Relaxed point defects in PbBiVO5 (C2/m)

Each is one defect in a periodic cell, named by the atoms that it adds and removes. Nearby atoms may have rearranged, and its site needn't be the most stable one. Unless it was free, the lattice is the bulk crystal's, which may come from another functional.

V in place of one O atom (Bi10O49Pb10V11, charge +1, atomic moments summing to 3.3 μB), loosely relaxed in r2SCAN:
80
Lattice="-6.6575 8.3426 0.0374 3.9767 8.3426 6.5578 9.3384 2.7809 -6.6326" pbc="T T T"
V 8.341 3.041 -5.834
O 6.945 6.935 -5.234
Bi 2.234 8.217 -4.861
O 6.936 4.203 -4.757
Bi 8.933 5.781 -4.826
O 4.591 8.299 -4.585
V 6.288 8.251 -4.332
V 6.147 2.757 -4.223
O 2.808 5.753 -4.074
O 2.734 11.078 -4.029
O 6.663 8.119 -2.674
O 6.525 13.787 -2.578
O -0.262 10.858 -2.512
V 3.184 5.629 -2.38
V 9.742 8.272 -2.344
V 3.105 11.094 -2.338
O 4.889 5.725 -2.119
O 4.822 11.03 -2.14
O 11.419 8.403 -1.991
O -1.844 8.359 -1.868
Bi 7.152 5.623 -1.716
Bi 0.505 8.335 -1.658
Bi 7.043 11.213 -1.688
O 9.056 12.601 -1.67
O 2.643 4.205 -1.643
O 9.018 9.693 -1.631
O 2.485 6.94 -1.475
O 9.144 6.913 -1.499
O 2.455 9.74 -1.493
O 2.502 12.472 -1.528
O 2.491 1.312 -1.2
Pb -1.672 5.458 -0.862
Pb 4.88 8.322 -0.882
Pb 4.844 13.99 -0.758
Pb -1.818 11.082 -0.698
O 6.703 15.434 -0.054
O 0.112 3.998 -0.026
O 6.683 6.894 -0.023
O 0.038 6.972 0.017
O 6.62 9.855 -0.021
O 6.585 12.476 -0.001
O -0.009 12.601 -0.015
O 0.025 9.613 0.066
O 6.719 18.086 0.106
Pb 1.923 5.482 0.568
Pb 1.816 11.121 0.746
Pb 8.425 13.88 0.726
Pb 8.344 8.391 0.784
Pb -4.495 8.256 0.992
O 4.205 6.97 1.273
O 4.227 9.749 1.383
O 4.21 15.353 1.392
O 4.329 18.242 1.443
O 4.165 12.586 1.507
O -2.438 6.931 1.561
O -2.382 9.697 1.578
O -2.472 12.505 1.618
Bi -0.458 8.252 1.676
Bi 6.059 11.142 1.697
Bi -0.481 13.828 1.687
O 8.468 11.176 1.898
O 1.915 8.386 2.001
O -4.762 11.002 2.024
O 1.837 14.03 2.016
V 3.63 8.322 2.157
V 3.541 14.008 2.27
V -3.083 11.079 2.375
O 0.094 11.445 2.549
O 0.167 5.344 2.588
O 6.768 8.539 2.689
O 3.983 8.186 3.845
O 3.9 14.171 3.93
V 0.365 11.286 4.238
V 0.452 16.715 4.398
O 2.057 11.228 4.537
Pb 1.621 8.33 4.897
Bi -2.176 14.118 4.978
O -0.265 12.613 5.092
Bi 4.267 10.54 5.203
O -0.186 15.299 5.168

V in place of one O atom (Bi10O49Pb10V11, charge +3, atomic moments summing to 1.8 μB), loosely relaxed in r2SCAN:
80
Lattice="-6.6575 8.3426 0.0374 3.9767 8.3426 6.5578 9.3384 2.7809 -6.6326" pbc="T T T"
V 8.42 2.807 -5.623
O 6.936 4.023 -5.405
O 6.856 6.879 -4.89
Bi 8.941 5.896 -4.755
Bi 2.242 7.999 -4.774
O 4.543 8.454 -4.625
O 0.495 9.865 -4.561
V 6.124 2.89 -4.29
V 6.213 8.354 -4.274
O 2.866 5.714 -4.088
O 2.838 11.451 -4.108
O 6.233 3.435 -2.684
O 6.522 8.606 -2.609
O 6.55 14.261 -2.634
V 3.275 5.667 -2.396
V 9.808 8.246 -2.384
V 3.092 11.186 -2.361
O 4.933 6.063 -2.162
O 11.481 8.482 -2.094
O 4.779 11.201 -2.059
O -1.819 8.325 -1.929
O 9.02 12.517 -1.883
O 9.08 9.712 -1.779
O 2.443 9.751 -1.756
Bi 7.109 5.578 -1.698
Bi 0.498 8.198 -1.67
Bi 7.018 10.975 -1.72
O 2.919 4.208 -1.61
O 2.448 6.898 -1.497
O 9.218 6.942 -1.493
O 2.43 12.47 -1.459
O 2.568 1.304 -1.244
Pb -1.687 5.449 -0.839
Pb 4.809 8.289 -0.778
Pb 4.885 13.866 -0.801
Pb -1.824 11.068 -0.723
O 0.037 3.948 -0.017
O 0.05 6.92 0.021
O 6.62 6.893 0.016
O 6.571 9.774 0.016
O 6.62 12.396 -0.033
O -0.033 12.612 -0.022
O 6.733 15.349 -0.038
O 0.124 9.557 0.06
O 6.467 17.967 0.151
Pb 1.958 5.404 0.545
Pb 8.44 13.817 0.576
Pb 8.313 8.317 0.843
Pb 1.788 11.172 0.76
Pb -4.347 8.288 0.917
O 4.214 15.278 1.342
O -2.416 6.875 1.42
O 4.033 6.937 1.444
O -2.439 12.453 1.362
O 4.136 9.688 1.507
O 4.172 12.53 1.525
Bi -0.468 8.244 1.668
Bi 6.048 11.121 1.689
Bi -0.505 13.821 1.698
O -2.433 9.664 1.753
O 8.493 10.975 1.789
O -4.756 11.151 2.009
O 1.83 13.981 1.952
V 3.525 13.962 2.247
V 3.567 8.304 2.353
V -3.077 11.182 2.355
O 1.798 8.366 2.519
O 0.11 11.502 2.492
O 0.16 5.208 2.551
O 6.755 8.389 2.676
O 3.864 14.191 3.913
O 4.096 8.21 3.981
V 0.398 11.218 4.162
V 0.467 16.646 4.385
O 2.077 10.997 4.463
Pb 1.611 8.346 4.893
Bi -2.186 13.993 5.002
O -0.183 12.514 5.113
Bi 4.315 10.467 5.192
O -0.159 15.276 5.249

V in place of one O atom (Bi10O49Pb10V11, charge +5, atomic moments summing to 1.8 μB), loosely relaxed in r2SCAN:
80
Lattice="-6.6575 8.3426 0.0374 3.9767 8.3426 6.5578 9.3384 2.7809 -6.6326" pbc="T T T"
O 7.147 3.878 -5.317
V 1.652 10.708 -5.309
O 6.919 6.909 -5.047
Bi 8.912 5.833 -4.701
Bi 2.381 7.762 -4.626
O 4.588 8.374 -4.555
O 0.341 9.747 -4.363
V 6.262 8.314 -4.26
V 6.057 2.919 -4.226
O 3.046 5.686 -4.095
O 2.907 11.382 -4.147
O 6.168 3.496 -2.642
O 6.599 8.377 -2.6
O 6.527 14.153 -2.612
V 9.831 8.272 -2.372
V 3.104 11.194 -2.357
V 3.193 5.635 -2.346
O 11.51 8.466 -2.082
O 4.768 11.117 -2.014
O -1.922 8.61 -1.879
O 9.153 9.799 -1.938
O 9.059 12.567 -1.882
O 4.796 5.818 -1.796
O 2.393 7.018 -1.786
Bi 7.081 11.01 -1.8
Bi 0.397 8.362 -1.658
O 2.314 9.837 -1.709
O 2.471 4.238 -1.604
Bi 7.092 5.618 -1.629
O 2.473 12.57 -1.582
O 9.204 7.057 -1.374
O 2.324 1.411 -1.31
Pb 4.831 8.284 -0.769
Pb 4.921 13.891 -0.798
Pb -1.887 5.533 -0.687
Pb -1.859 11.128 -0.67
O 6.698 9.733 -0.095
O 6.653 12.383 -0.13
O -0.022 3.748 -0.022
O 0.057 6.997 0.023
O 0.02 9.658 0.036
O 0.009 12.61 0.015
O 6.771 15.365 -0.009
O 6.632 6.912 0.084
O 6.578 18.109 0.081
Pb 8.528 13.751 0.442
Pb 1.903 5.465 0.717
Pb 1.807 11.145 0.719
Pb 8.41 8.211 0.87
Pb -4.35 8.347 0.882
O 3.975 6.916 1.303
O -2.499 12.5 1.43
O -2.423 6.924 1.514
O 4.198 9.643 1.462
Bi 6.169 10.994 1.55
O 4.076 12.462 1.454
Bi -0.472 8.32 1.683
O -2.435 9.705 1.675
O 8.465 11.126 1.691
Bi -0.533 13.804 1.716
O 4.287 15.18 1.681
O -4.789 11.092 2.018
O 1.806 14.021 2.012
V 3.579 8.262 2.288
V 3.481 13.797 2.316
V -3.112 11.172 2.365
O 1.822 8.386 2.458
O 0.111 11.489 2.463
O 0.185 5.09 2.562
O 6.757 8.609 2.634
O 4.13 8.05 3.888
O 3.823 13.511 4.023
V 0.465 11.229 4.116
O 2.162 10.952 4.363
V 0.362 16.815 4.366
Bi 4.5 11.426 4.615
Pb 1.801 8.437 4.886
Bi -2.158 14.052 4.997
O -0.062 12.548 5.071
O -0.123 15.351 5.207

V in place of one O atom (Bi10O49Pb10V11, charge +7), loosely relaxed in r2SCAN:
80
Lattice="-6.6575 8.3426 0.0374 3.9767 8.3426 6.5578 9.3384 2.7809 -6.6326" pbc="T T T"
O 7.274 3.654 -5.57
O 6.887 6.883 -5.051
V 1.686 10.646 -5.138
Bi 8.931 5.945 -4.679
O 4.575 8.388 -4.554
Bi 2.414 7.645 -4.534
V 5.987 3.011 -4.344
V 6.255 8.312 -4.29
O 0.368 9.846 -4.266
O 3.074 5.634 -4.07
O 2.928 11.293 -4.122
O 6.069 3.694 -2.857
O 6.615 8.397 -2.633
V 3.205 5.593 -2.297
V 9.83 8.27 -2.319
V 3.132 11.204 -2.268
O 11.515 8.449 -2.101
O -1.873 8.391 -1.996
O 4.782 11.189 -1.913
O 9.056 12.546 -1.896
O 2.396 6.995 -1.798
O 9.162 9.766 -1.788
Bi 7.127 10.947 -1.781
O 4.793 5.799 -1.737
Bi 7.132 5.707 -1.616
Bi 0.373 8.347 -1.626
O 2.351 9.861 -1.62
O 2.47 12.588 -1.575
O 2.487 4.211 -1.541
O 9.235 7.01 -1.354
O 2.499 1.388 -1.274
Pb -1.917 5.575 -0.774
Pb 4.811 8.288 -0.795
Pb 4.868 13.817 -0.805
Pb -1.875 11.172 -0.681
O 6.674 9.714 -0.079
O 6.689 12.369 -0.132
O 0.027 3.833 0.015
O 0.043 6.982 0.013
O 0.018 12.632 -0.025
O 6.802 15.33 0.041
O 6.654 6.939 0.089
O -0.056 9.642 0.057
O 6.324 18.189 0.134
Pb 8.504 13.726 0.425
Pb 1.9 5.541 0.756
Pb -4.29 8.343 0.822
Pb 1.75 11.131 0.771
Pb 8.399 8.227 0.928
O 4.07 6.918 1.34
O 4.145 9.687 1.317
O -2.503 12.457 1.3
O 4.068 12.511 1.28
O -2.438 6.911 1.435
Bi 6.03 10.975 1.517
Bi -0.491 8.288 1.697
O 8.431 11.003 1.726
Bi -0.552 13.829 1.682
O 4.299 15.196 1.709
O -2.487 9.711 1.784
O 1.815 14.027 2.03
V 3.596 8.311 2.238
O -4.78 11.2 2.173
V 3.491 13.78 2.274
O 1.833 8.34 2.371
V -3.088 11.241 2.385
O 0.071 11.491 2.492
O 0.123 5.168 2.594
O 6.717 8.606 2.616
O 4.146 8.279 3.83
O 3.879 13.411 3.948
O -2.68 11.679 4.003
V 0.439 11.221 4.134
V 0.387 16.761 4.337
O 2.136 11.002 4.372
Bi 4.508 11.397 4.688
Pb 1.862 8.414 4.823
Bi -2.142 13.771 4.935
O -0.142 12.519 5.141
O -0.147 15.331 5.188

V in place of one O atom (Bi10O49Pb10V11, charge -1, atomic moments summing to 1.7 μB), loosely relaxed in r2SCAN:
80
Lattice="-6.6575 8.3426 0.0374 3.9767 8.3426 6.5578 9.3384 2.7809 -6.6326" pbc="T T T"
V 8.328 3.138 -5.809
O 6.881 6.959 -5.313
Bi 2.2 8.347 -4.888
Bi 8.842 5.695 -4.791
O 6.884 4.224 -4.622
O 4.564 8.318 -4.53
V 6.277 8.266 -4.357
V 6.125 2.717 -4.212
O 2.787 5.391 -3.984
O 2.693 11.102 -4.027
O 6.693 8.08 -2.7
O -0.331 10.7 -2.526
O 6.523 13.645 -2.525
V 3.216 5.572 -2.308
V 9.743 8.413 -2.269
V 3.131 11.109 -2.339
O 4.926 5.756 -2.157
O 4.851 11.006 -2.169
O -1.737 7.989 -2.11
O 11.427 8.342 -1.917
Bi 7.213 5.652 -1.735
Bi 0.514 8.257 -1.675
O 9.149 6.947 -1.604
Bi 7.073 11.3 -1.632
O 2.867 1.348 -1.468
O 2.516 6.942 -1.523
O 2.461 9.767 -1.504
O 2.548 12.495 -1.532
O 2.759 4.231 -1.373
O 9.009 12.748 -1.368
O 9.038 9.703 -1.325
Pb 4.928 8.365 -0.975
Pb -1.657 5.328 -0.944
Pb 4.829 14.11 -0.797
Pb -1.805 11.108 -0.604
O 6.748 6.959 -0.064
O 0.058 3.98 0.004
O 0.038 6.908 -0.01
O -0.003 9.545 0.006
O 6.567 9.909 0.02
O 6.545 12.531 0.042
O 0.051 12.66 0.04
O 6.745 15.493 -0.033
O 6.668 18.142 0.117
Pb 1.851 5.396 0.65
Pb 8.345 8.528 0.799
Pb 1.747 11.045 0.757
Pb 8.403 13.911 0.805
Pb -4.533 8.323 0.914
O 4.286 6.978 1.156
O 4.215 9.773 1.428
O 4.143 12.578 1.428
O 4.22 15.357 1.409
O 4.375 18.291 1.366
O -2.489 9.765 1.518
O -2.462 6.952 1.582
Bi -0.408 8.174 1.695
Bi 6 11.249 1.745
Bi -0.455 14.003 1.672
O 1.948 8.336 1.756
O -2.409 12.552 1.782
O 8.457 11.09 1.852
V 3.632 8.292 2.067
O -4.779 11.211 2.127
O 1.858 13.983 2.093
V 3.562 13.983 2.264
V -3.096 11.112 2.425
O 0.051 10.923 2.515
O 6.706 8.255 2.638
O 0.153 5.844 2.679
O 3.898 8.091 3.766
O 4.002 14.033 3.905
V 0.279 11.25 4.177
V 0.556 16.582 4.319
O 1.963 11.333 4.478
O -0.355 12.748 4.667
Pb 1.615 8.526 4.84
Bi -2.203 14.199 4.947
O -0.264 15.39 5.318
Bi 4.282 10.365 5.386

V in place of one O atom (Bi10O49Pb10V11, charge -3), loosely relaxed in r2SCAN:
80
Lattice="-6.6575 8.3426 0.0374 3.9767 8.3426 6.5578 9.3384 2.7809 -6.6326" pbc="T T T"
Bi 8.111 5.319 -5.354
O 6.614 7.051 -4.912
Bi 2.208 8.336 -4.916
O 4.456 8.736 -4.464
O 6.167 4.172 -4.28
V 6.16 8.571 -4.306
V 5.968 2.478 -4.235
O 3.167 11.628 -4.052
O 2.785 5.822 -4.019
V 3.007 13.516 -3.086
O 6.607 8.817 -2.672
V 9.978 8.495 -2.476
O -0.555 10.498 -2.517
O 6.628 13.998 -2.407
V 3 5.717 -2.305
V 3.217 11.337 -2.303
Bi 7.271 4.877 -2.052
O 9.722 6.852 -2.085
O -1.804 7.955 -2.134
O 4.645 5.835 -1.983
O 2.733 1.422 -1.76
Bi 0.489 8.543 -1.661
O 4.911 11.349 -1.729
Bi 7.181 11.004 -1.637
O 2.438 4.26 -1.493
O 2.379 7.094 -1.477
O 2.144 10.142 -1.457
O 9.13 9.549 -1.373
O 9.236 12.471 -1.37
Pb 11.743 11.053 -1.036
Pb -1.778 5.721 -0.869
Pb 4.936 8.086 -0.915
Pb -1.828 11.305 -0.553
Pb 4.932 13.62 -0.618
O 0.254 1.42 -0.231
O 6.667 6.815 -0.083
O 6.626 9.654 -0.063
O 6.744 17.961 -0.078
O -0.098 4.09 -0.026
O -0.002 7.065 0.008
O 6.697 15.374 0.009
O -0.162 9.665 0.077
O 6.752 12.28 0.158
O 0.068 12.46 0.3
Pb 8.442 8.163 0.587
Pb 1.654 5.498 0.735
Pb -4.796 8.419 0.712
Pb 8.433 13.857 0.77
Pb 1.749 11.017 0.894
O 4.126 6.939 1.311
O -2.456 6.988 1.304
O 4.183 9.676 1.284
O 4.465 18.313 1.425
O 4.208 12.52 1.548
O 4.207 15.32 1.59
Bi -0.54 8.298 1.722
O -2.615 9.776 1.712
O 8.37 10.459 1.75
Bi 6.137 10.807 1.677
O -2.476 12.554 1.702
Bi -0.439 13.995 1.673
O 1.814 8.446 1.945
V 3.525 8.323 2.141
O 1.867 13.927 2.116
O 6.763 8.275 2.422
V 3.569 13.906 2.354
O 0.141 6.033 2.549
V -3.112 11.201 2.548
O -4.848 11.334 2.457
O -0.002 10.888 2.726
O 3.981 8.38 3.78
O 3.943 13.794 4.021
V 0.498 16.617 4.142
V 0.481 11.03 4.347
O 2.334 6.038 4.366
O 2.207 11.043 4.398
Bi 4.509 11.251 4.816
Bi -2.087 13.786 4.905
O -0.275 15.316 4.975
O -0.127 12.459 5.14

V in place of one O atom (Bi10O49Pb10V11, charge +2, atomic moments summing to 2.6 μB), loosely relaxed in r2SCAN:
80
Lattice="-6.6575 8.3426 0.0374 3.9767 8.3426 6.5578 9.3384 2.7809 -6.6326" pbc="T T T"
V 8.351 2.946 -5.817
O 6.933 6.924 -5.166
O 6.883 4.189 -5.074
Bi 8.933 5.731 -4.85
Bi 2.24 8.149 -4.834
O 4.589 8.326 -4.591
V 6.137 2.831 -4.269
V 6.275 8.247 -4.285
O 2.838 5.803 -4.084
O 2.719 11.242 -4.088
O 6.608 8.116 -2.616
O -0.245 11.244 -2.556
O 6.481 13.71 -2.598
V 3.197 5.64 -2.384
V 9.773 8.261 -2.423
V 3.082 11.127 -2.385
O 4.794 10.99 -2.182
O 4.891 5.758 -2.092
O 11.441 8.512 -2.056
O 9.044 9.777 -1.959
O -1.815 8.449 -1.909
O 9.073 12.551 -1.832
O 2.656 4.198 -1.681
Bi 7.124 5.647 -1.694
Bi 0.524 8.254 -1.656
Bi 6.988 11.227 -1.732
O 2.412 9.753 -1.616
O 2.48 6.932 -1.47
O 9.154 6.993 -1.465
O 2.53 12.484 -1.491
O 2.526 1.318 -1.208
Pb -1.671 5.437 -0.804
Pb 4.851 8.334 -0.82
Pb -1.79 11.08 -0.736
Pb 4.82 13.972 -0.737
O 6.691 15.414 -0.062
O 0.086 3.99 -0.026
O 6.63 6.903 0.013
O 0.056 6.964 0.045
O 6.589 9.849 -0.03
O 6.573 12.469 -0.007
O -0.006 12.62 0.001
O 0.09 9.601 0.051
O 6.74 18.034 0.122
Pb 1.94 5.395 0.577
Pb 1.82 11.181 0.691
Pb 8.422 13.893 0.66
Pb 8.311 8.358 0.809
Pb -4.464 8.197 0.954
O 4.038 6.964 1.43
O 4.203 15.343 1.398
O -2.378 9.677 1.547
O 4.139 9.696 1.497
O 4.155 12.586 1.533
O 4.373 18.235 1.537
O -2.408 6.915 1.613
O -2.458 12.485 1.619
Bi -0.489 8.284 1.681
Bi 6.065 11.122 1.693
Bi -0.484 13.803 1.725
O -4.757 11.003 1.949
O 8.449 11.134 1.875
O 1.823 14.058 1.992
V -3.091 11.053 2.348
V 3.523 14.011 2.281
V 3.586 8.313 2.352
O 0.225 5.163 2.535
O 0.149 11.521 2.513
O 1.817 8.392 2.578
O 6.779 8.524 2.681
O 3.87 14.198 3.946
O 4.14 8.191 3.972
V 0.417 11.27 4.193
V 0.477 16.721 4.396
O 2.093 11.143 4.528
Pb 1.579 8.298 4.893
Bi -2.147 14.111 4.986
O -0.227 12.558 5.098
Bi 4.32 10.531 5.202
O -0.114 15.294 5.205

V in place of one O atom (Bi10O49Pb10V11, charge +4, atomic moments summing to 2.7 μB), loosely relaxed in r2SCAN:
80
Lattice="-6.6575 8.3426 0.0374 3.9767 8.3426 6.5578 9.3384 2.7809 -6.6326" pbc="T T T"
V 1.601 10.752 -5.418
O 7.08 3.972 -5.276
O 6.906 6.917 -5.048
Bi 8.885 5.815 -4.702
Bi 2.375 7.844 -4.696
O 4.592 8.371 -4.51
O 0.277 9.771 -4.504
V 6.272 8.325 -4.257
V 6.074 2.956 -4.169
O 3.005 5.747 -4.088
O 2.853 11.39 -4.106
O 6.634 8.413 -2.603
O 6.532 14.01 -2.609
O -0.317 11.726 -2.501
V 3.182 5.638 -2.351
V 9.828 8.264 -2.379
V 3.098 11.191 -2.367
O 11.515 8.429 -2.109
O 4.782 11.128 -2.014
O -1.902 8.64 -1.877
O 9.178 9.787 -1.881
O 4.805 5.748 -1.84
Bi 7.062 11.039 -1.799
O 9.09 12.555 -1.829
O 2.415 6.998 -1.693
Bi 0.434 8.38 -1.675
O 2.333 9.809 -1.723
O 2.463 4.223 -1.636
Bi 7.114 5.562 -1.631
O 2.464 12.544 -1.519
O 9.211 7.033 -1.396
O 2.295 1.394 -1.318
Pb 4.856 8.281 -0.788
Pb 4.914 13.877 -0.806
Pb -1.895 5.556 -0.708
Pb -1.84 11.138 -0.673
O 6.717 9.739 -0.092
O 6.651 12.379 -0.116
O -0.03 3.717 -0.027
O 0.062 7.011 0.009
O 0.028 9.665 0.025
O 6.746 15.346 -0.04
O 6.64 6.9 0.074
O 0.005 12.609 0.05
O 6.78 18.058 0.109
Pb 8.541 13.748 0.494
Pb 1.895 5.455 0.715
Pb 1.823 11.153 0.714
Pb 8.424 8.238 0.842
Pb -4.434 8.305 0.871
O 3.977 6.906 1.287
O 4.168 9.63 1.43
O -2.446 6.926 1.477
O -2.509 12.507 1.476
O 4.065 12.482 1.458
O -2.455 9.71 1.605
Bi 6.185 11.001 1.551
Bi -0.494 8.326 1.656
Bi -0.532 13.832 1.728
O 4.266 15.206 1.685
O 8.418 11.245 1.843
O -4.805 11.097 2.033
O 1.798 14.022 2.051
V 3.552 8.258 2.259
V 3.482 13.818 2.328
O 1.795 8.366 2.428
V -3.122 11.145 2.357
O 0.09 11.468 2.487
O 0.152 5.118 2.553
O 6.781 8.626 2.622
O 4.096 8.078 3.87
O 3.831 13.521 4.03
V 0.463 11.225 4.134
O 2.161 10.934 4.34
V 0.388 16.83 4.355
Bi 4.502 11.408 4.609
Pb 1.784 8.441 4.887
Bi -2.16 14.061 5.012
O -0.045 12.546 5.096
O -0.07 15.338 5.139

V in place of one O atom (Bi10O49Pb10V11, charge +6, atomic moments summing to 0.9 μB), loosely relaxed in r2SCAN:
80
Lattice="-6.6575 8.3426 0.0374 3.9767 8.3426 6.5578 9.3384 2.7809 -6.6326" pbc="T T T"
O 7.222 3.708 -5.512
V 1.697 10.663 -5.153
O 6.885 6.907 -5.071
Bi 8.898 5.92 -4.701
Bi 2.39 7.675 -4.558
O 4.573 8.408 -4.59
V 6.047 2.923 -4.292
V 6.247 8.331 -4.3
O 0.449 9.774 -4.19
O 3.073 5.638 -4.066
O 2.945 11.313 -4.104
O 6.12 3.648 -2.794
O 6.588 8.408 -2.641
V 9.823 8.268 -2.357
V 3.198 5.595 -2.303
V 3.133 11.204 -2.27
O 11.509 8.46 -2.16
O -1.876 8.389 -1.97
O 4.787 11.21 -1.92
O 9.048 12.556 -1.893
O 2.394 6.992 -1.786
O 9.156 9.765 -1.814
Bi 7.127 10.954 -1.787
O 4.788 5.788 -1.73
O 2.473 4.209 -1.557
Bi 7.108 5.664 -1.631
Bi 0.389 8.355 -1.631
O 2.374 9.85 -1.606
O 2.463 12.58 -1.559
O 9.243 7.014 -1.383
O 2.486 1.396 -1.294
Pb -1.918 5.588 -0.769
Pb 4.817 8.279 -0.77
Pb 4.887 13.803 -0.795
Pb -1.861 11.179 -0.7
O 6.683 9.702 -0.089
O 6.698 12.358 -0.126
O 0.01 3.817 -0.002
O 0.047 6.991 0.027
O 0.015 12.621 -0.015
O 6.769 15.331 0.03
O 6.651 6.923 0.084
O -0.043 9.655 0.052
O 6.295 18.143 0.101
Pb 8.536 13.725 0.446
Pb 1.886 5.531 0.752
Pb -4.308 8.359 0.825
Pb 1.769 11.135 0.769
Pb 8.417 8.222 0.901
O -2.501 12.467 1.304
O 4.083 12.5 1.319
O -2.44 6.936 1.443
O 4.06 6.92 1.366
O 4.171 9.684 1.353
Bi 6.127 10.965 1.537
Bi -0.486 8.314 1.696
O 8.479 10.976 1.67
Bi -0.551 13.827 1.687
O 4.282 15.192 1.697
O -2.498 9.717 1.788
O 1.812 14.001 2.026
O -4.795 11.213 2.137
V 3.593 8.32 2.259
V 3.489 13.777 2.282
O 1.829 8.368 2.38
V -3.104 11.25 2.378
O 0.067 11.473 2.477
O 0.099 5.157 2.566
O 6.737 8.592 2.611
O 4.132 8.286 3.859
O -2.715 11.674 3.999
O 3.868 13.433 3.968
V 0.431 11.229 4.125
V 0.388 16.762 4.339
O 2.131 11.006 4.369
Bi 4.495 11.402 4.661
Pb 1.849 8.428 4.863
Bi -2.182 13.817 4.963
O -0.14 12.541 5.101
O -0.159 15.342 5.193

V in place of one Bi atom (Bi9O50Pb10V11, charge +2), relaxed in r2SCAN:
80
Lattice="-6.6575 8.3426 0.0374 3.9767 8.3426 6.5578 9.3384 2.7809 -6.6326" pbc="T T T"
O 6.894 6.894 -5.204
Bi 8.853 5.607 -4.902
Bi 2.205 8.503 -4.879
O 6.913 4.184 -4.771
O 4.499 7.965 -4.687
V 6.169 8.158 -4.282
V 6.224 2.732 -4.185
O 3.309 10.564 -3.985
O 6.238 14.431 -2.705
O 6.403 7.815 -2.61
O -0.166 5.853 -2.515
O -0.039 10.791 -2.506
V 9.519 8.49 -2.37
V 3.768 11.106 -2.433
V 3.169 5.451 -2.33
O 5.676 11.083 -2.265
O 3.157 12.646 -2.228
O 8.47 9.911 -2.061
O 4.865 5.275 -1.986
O -1.876 8.333 -1.978
O 11.139 8.811 -1.931
O 8.494 12.414 -1.901
Bi 7.094 5.699 -1.717
O 2.37 1.391 -1.602
O 2.654 6.942 -1.636
Bi 0.308 8.242 -1.633
O 2.365 4.191 -1.513
O 9.051 7.13 -1.411
O 3.041 10.097 -1.294
V 7.16 11.105 -1.34
Pb -1.714 11.149 -0.788
Pb 11.449 11.101 -0.782
Pb 4.85 14.067 -0.754
Pb -1.85 5.49 -0.727
Pb 4.738 8.209 -0.585
O 6.852 9.955 -0.085
O 6.679 12.409 -0.107
O -0.087 4.041 -0.048
O 6.605 6.843 0.029
O 0.114 12.561 -0.017
O 6.61 15.446 -0.022
O 6.666 18.064 -0.034
O -0.06 1.408 0.079
O -0.154 6.977 0.062
O -0.04 9.602 0.067
Pb 1.729 5.463 0.681
Pb -4.76 8.383 0.677
Pb 1.823 10.955 0.794
Pb 8.478 14.068 0.772
Pb 8.481 8.208 0.897
O -2.445 12.521 1.334
O 4.211 18.134 1.442
O 4.186 15.36 1.523
O 4.059 7.011 1.593
O 4.256 9.75 1.55
O -2.558 6.852 1.696
O -2.441 9.763 1.73
O -4.795 11.18 1.717
O 4.212 12.586 1.663
Bi -0.466 13.742 1.692
Bi -0.632 8.321 1.782
Bi 6.223 11.376 1.766
O 1.795 8.628 2.011
O 1.836 14.095 1.994
O 8.489 11.102 2.118
V -3.168 11.244 2.254
V 3.481 8.444 2.359
V 3.528 14.016 2.355
O 6.744 8.321 2.536
O 6.821 13.588 2.519
O 0.112 5.302 2.612
O 0.09 11.347 2.591
O 3.768 8.538 4.07
V 0.392 16.678 4.235
V 0.159 11.039 4.266
O 1.789 10.858 4.756
Bi 4.34 10.922 4.893
Bi -2.255 13.93 4.902
O -0.281 15.288 5.008
O -0.418 12.454 5.076

V in place of one Bi atom (Bi9O50Pb10V11, charge +1, atomic moments summing to 0.9 μB), loosely relaxed in r2SCAN:
80
Lattice="-6.6575 8.3426 0.0374 3.9767 8.3426 6.5578 9.3384 2.7809 -6.6326" pbc="T T T"
O 6.908 6.906 -5.209
Bi 8.869 5.624 -4.899
Bi 2.2 8.47 -4.891
O 6.94 4.19 -4.69
O 4.509 8.001 -4.73
V 6.169 8.166 -4.298
V 6.244 2.716 -4.182
O 2.858 5.367 -4.023
O 3.256 10.56 -3.992
O 6.236 14.422 -2.701
O 6.385 7.83 -2.618
O -0.17 5.837 -2.527
O -0.063 10.726 -2.497
V 9.565 8.482 -2.351
V 3.688 11.118 -2.436
V 3.167 5.477 -2.327
O 5.573 11.109 -2.251
O 3.061 12.657 -2.25
O 4.868 5.261 -1.98
O 8.558 9.863 -1.954
O -1.871 8.32 -1.949
O 11.204 8.788 -1.911
O 8.547 12.434 -1.934
Bi 7.093 5.704 -1.739
O 2.383 1.39 -1.583
O 2.639 6.947 -1.603
Bi 0.315 8.261 -1.615
O 2.353 4.197 -1.526
O 9.072 7.101 -1.425
V 7.112 11.143 -1.379
O 2.966 10.105 -1.294
Pb 11.453 11.09 -0.812
Pb -1.724 11.161 -0.782
Pb -1.847 5.496 -0.748
Pb 4.849 14.014 -0.717
Pb 4.829 8.305 -0.583
O -0.071 4.06 -0.051
O 6.675 12.416 -0.057
O 6.612 6.847 0.018
O 6.756 9.927 -0.013
O 0.122 12.568 -0.028
O 6.597 15.423 -0.033
O 6.666 18.044 -0.042
O -0.06 1.423 0.076
O -0.148 6.973 0.065
O -0.039 9.602 0.089
Pb 1.744 5.493 0.664
Pb -4.794 8.362 0.674
Pb 8.443 8.295 0.812
Pb 1.815 10.964 0.813
Pb 8.436 14.017 0.762
O -2.438 12.508 1.34
O 4.243 18.141 1.427
O 4.18 15.346 1.497
O 4.08 7 1.615
O 4.248 9.746 1.556
O 4.194 12.578 1.64
O -2.549 6.865 1.699
O -4.787 11.158 1.718
Bi 6.215 11.238 1.737
Bi -0.448 13.747 1.696
Bi -0.626 8.303 1.796
O -2.429 9.751 1.752
O 1.798 8.591 2.024
O 1.825 14.059 2
O 8.521 11.093 2.07
V -3.161 11.232 2.26
V 3.52 14.005 2.34
V 3.484 8.423 2.366
O 6.769 8.362 2.532
O 0.127 5.345 2.613
O 0.095 11.373 2.575
O 3.778 8.507 4.072
V 0.403 16.686 4.238
V 0.182 11.055 4.255
O 1.824 10.885 4.737
Bi 4.363 10.96 4.892
Bi -2.281 13.902 4.887
O -0.282 15.294 4.983
O -0.409 12.459 5.075
